Relaxed structures from a DFT study of gaseous Ti(OiPr); name: isopropoxotitanium

They can include metastable forms and fragments. An ion may have rearranged or come apart. Learned potentials proposed many of the starting structures.

The neutral form of Ti(OiPr) (3 C, 7 H, 1 O and 1 Ti atoms, quartet), relaxed in ωB97X-D3(BJ):
12
pbc="F F F"
Ti -0.05 -2.92 1.261
C 0.138 -0.096 -1.343
C -0.504 -0.023 0.038
C 0.261 0.912 0.968
O -0.585 -1.303 0.601
H 1.168 -0.456 -1.257
H -0.417 -0.786 -1.982
H 0.154 0.888 -1.821
H -1.529 0.359 -0.074
H -0.209 0.931 1.955
H 0.281 1.931 0.571
H 1.292 0.564 1.083

The cation of Ti(OiPr) (3 C, 7 H, 1 O and 1 Ti atoms, charge +1, triplet), relaxed in ωB97X-D3(BJ):
12
pbc="F F F"
Ti -0.293 -2.936 1.251
C 0.147 -0.074 -1.357
C -0.454 -0.02 0.033
C 0.273 0.914 0.98
O -0.416 -1.359 0.597
H 1.201 -0.358 -1.31
H -0.389 -0.783 -1.991
H 0.08 0.913 -1.82
H -1.516 0.234 -0.016
H -0.175 0.893 1.976
H 0.211 1.936 0.602
H 1.329 0.641 1.054

The anion of Ti(OiPr) (3 C, 7 H, 1 O and 1 Ti atoms, charge -1, triplet), relaxed in ωB97X-D3(BJ):
12
pbc="F F F"
Ti 0.112 -2.884 1.273
C 0.126 -0.099 -1.341
C -0.532 -0.028 0.039
C 0.257 0.9 0.968
O -0.67 -1.289 0.592
H 1.14 -0.501 -1.246
H -0.443 -0.77 -1.989
H 0.18 0.89 -1.812
H -1.536 0.415 -0.095
H -0.22 0.934 1.951
H 0.313 1.918 0.564
H 1.273 0.514 1.098
